Relaxed structures: Hf5Al2N3

One point defect at a time was put into Hf5Al2N3: N vacancy (site 1 of 2); Al vacancy; C interstitial. The perfect cell has 40 atoms. Its lattice was held, and the atoms relaxed.

A neutral N vacancy (site 1 of 2) in Hf5Al2N3 (R-3m), 40-atom cell, relaxed in r2SCAN:
{"group": "R-3m", "cell": {"a": 6.348, "c": 50.885}, "sites": [["Al", "6c", 0, 0, 0.4038], ["Al", "18h", 0.0078, 0.5039, 0.4038], ["Hf", "3b", 0, 0, 0.5], ["Hf", "6c", 0, 0, 0.218], ["Hf", "6c", 0, 0, 0.3089], ["Hf", "9d", 0, 0.5, 0.5], ["Hf", "18h", 0.0003, 0.5001, 0.7814], ["Hf", "18h", 0.0075, 0.5037, 0.3077], ["N", "6c", 0, 0, 0.1414], ["N", "9e", 0, 0.5, 0], ["N", "18h", 0.001, 0.5005, 0.1415]]}

A neutral N vacancy (site 1 of 2) in Hf5Al2N3 (R-3m), 40-atom cell, relaxed in PBEsol:
{"group": "R-3m", "cell": {"a": 6.319, "c": 50.604}, "sites": [["Al", "6c", 0, 0, 0.0961], ["Al", "18h", 0.0055, 0.5028, 0.9038], ["Hf", "3a", 0, 0, 0], ["Hf", "6c", 0, 0, 0.191], ["Hf", "6c", 0, 0, 0.2823], ["Hf", "9e", 0, 0.5, 0], ["Hf", "18h", 0.0002, 0.5001, 0.2818], ["Hf", "18h", 0.0072, 0.5036, 0.8079], ["N", "6c", 0, 0, 0.3589], ["N", "9d", 0, 0.5, 0.5], ["N", "18h", 0.0009, 0.5005, 0.6411]]}

A neutral Al vacancy in Hf5Al2N3 (R-3m), 40-atom cell, relaxed in r2SCAN:
{"group": "R3m", "cell": {"a": 6.348, "c": 50.885}, "sites": [["Al", "3a", 0, 0, 0.4037], ["Al", "9b", 0.0003, 0.5001, 0.4036], ["Al", "9b", 0.0042, 0.5021, 0.5964], ["Hf", "3a", 0, 0, 0.2187], ["Hf", "3a", 0, 0, 0.3078], ["Hf", "3a", 0, 0, 0.5006], ["Hf", "3a", 0, 0, 0.6914], ["Hf", "3a", 0, 0, 0.7816], ["Hf", "9b", 0.0001, 0.5001, 0.6915], ["Hf", "9b", 0.0006, 0.5003, 0.7815], ["Hf", "9b", 0.0032, 0.5016, 0.308], ["Hf", "9b", 0.0049, 0.5024, 0.2189], ["Hf", "9b", 0.167, 0.334, 0.8336], ["N", "3a", 0, 0, 0.1416], ["N", "3a", 0, 0, 0.8593], ["N", "3a", 0, 0, 0.999], ["N", "9b", 0.0009, 0.5004, 0.1416], ["N", "9b", 0.0019, 0.501, 0.9998], ["N", "9b", 0.0025, 0.5012, 0.8586]]}

A neutral Al vacancy in Hf5Al2N3 (R-3m), 40-atom cell, relaxed in PBEsol:
{"group": "R3m", "cell": {"a": 6.319, "c": 50.604}, "sites": [["Al", "3a", 0, 0, 0.5963], ["Al", "9b", 0.0025, 0.5013, 0.4037], ["Al", "9b", 0.1669, 0.3338, 0.9297], ["Hf", "3a", 0, 0, 0.2181], ["Hf", "3a", 0, 0, 0.3089], ["Hf", "3a", 0, 0, 0.4995], ["Hf", "3a", 0, 0, 0.6919], ["Hf", "3a", 0, 0, 0.7818], ["Hf", "9b", 0.0006, 0.5003, 0.4997], ["Hf", "9b", 0.1668, 0.3337, 0.6421], ["Hf", "9b", 0.1668, 0.3337, 0.5515], ["Hf", "9b", 0.1677, 0.3354, 0.0254], ["Hf", "9b", 0.1683, 0.3366, 0.1147], ["N", "3a", 0, 0, 0.001], ["N", "3a", 0, 0, 0.1402], ["N", "3a", 0, 0, 0.8587], ["N", "9b", 0.1671, 0.3341, 0.192], ["N", "9b", 0.1674, 0.3348, 0.3336], ["N", "9b", 0.1675, 0.3349, 0.4743]]}

A neutral C interstitial in Hf5Al2N3 (R-3m), 40-atom cell, relaxed in r2SCAN:
{"group": "R3m", "cell": {"a": 6.348, "c": 50.885}, "sites": [["Al", "3a", 0, 0, 0.1004], ["Al", "3a", 0, 0, 0.908], ["Al", "9b", 0, 0.5, 0.1003], ["Al", "9b", 0.1814, 0.3628, 0.241], ["C", "3a", 0, 0, 0.2404], ["Hf", "3a", 0, 0, 0.0049], ["Hf", "3a", 0, 0, 0.1986], ["Hf", "3a", 0, 0, 0.283], ["Hf", "3a", 0, 0, 0.7228], ["Hf", "3a", 0, 0, 0.8116], ["Hf", "9b", 0.0004, 0.5002, 0.2865], ["Hf", "9b", 0.0008, 0.5004, 0.1947], ["Hf", "9b", 0.001, 0.5005, 0.8121], ["Hf", "9b", 0.001, 0.5005, 0.7226], ["Hf", "9b", 0.0012, 0.5006, 0.0041], ["N", "3a", 0, 0, 0.3631], ["N", "3a", 0, 0, 0.5034], ["N", "3a", 0, 0, 0.6461], ["N", "9b", 0.0004, 0.5002, 0.5037], ["N", "9b", 0.0013, 0.5006, 0.3628], ["N", "9b", 0.0014, 0.5007, 0.6459]]}

A neutral C interstitial in Hf5Al2N3 (R-3m), 40-atom cell, relaxed in PBEsol:
{"group": "R3m", "cell": {"a": 6.319, "c": 50.604}, "sites": [["Al", "3a", 0, 0, 0.3997], ["Al", "3a", 0, 0, 0.592], ["Al", "9b", 0.0309, 0.5155, 0.5923], ["Al", "9b", 0.1667, 0.3334, 0.733], ["C", "3a", 0, 0, 0.2595], ["Hf", "3a", 0, 0, 0.2167], ["Hf", "3a", 0, 0, 0.3018], ["Hf", "3a", 0, 0, 0.4951], ["Hf", "3a", 0, 0, 0.6882], ["Hf", "3a", 0, 0, 0.7775], ["Hf", "9b", 0.1667, 0.3335, 0.5465], ["Hf", "9b", 0.167, 0.3341, 0.6387], ["Hf", "9b", 0.1671, 0.3342, 0.0211], ["Hf", "9b", 0.1672, 0.3343, 0.1111], ["Hf", "9b", 0.1672, 0.3345, 0.8292], ["N", "3a", 0, 0, 0.1366], ["N", "3a", 0, 0, 0.8542], ["N", "3a", 0, 0, 0.9966], ["N", "9b", 0.0001, 0.5, 0.9963], ["N", "9b", 0.167, 0.334, 0.1878], ["N", "9b", 0.1673, 0.3346, 0.4702]]}
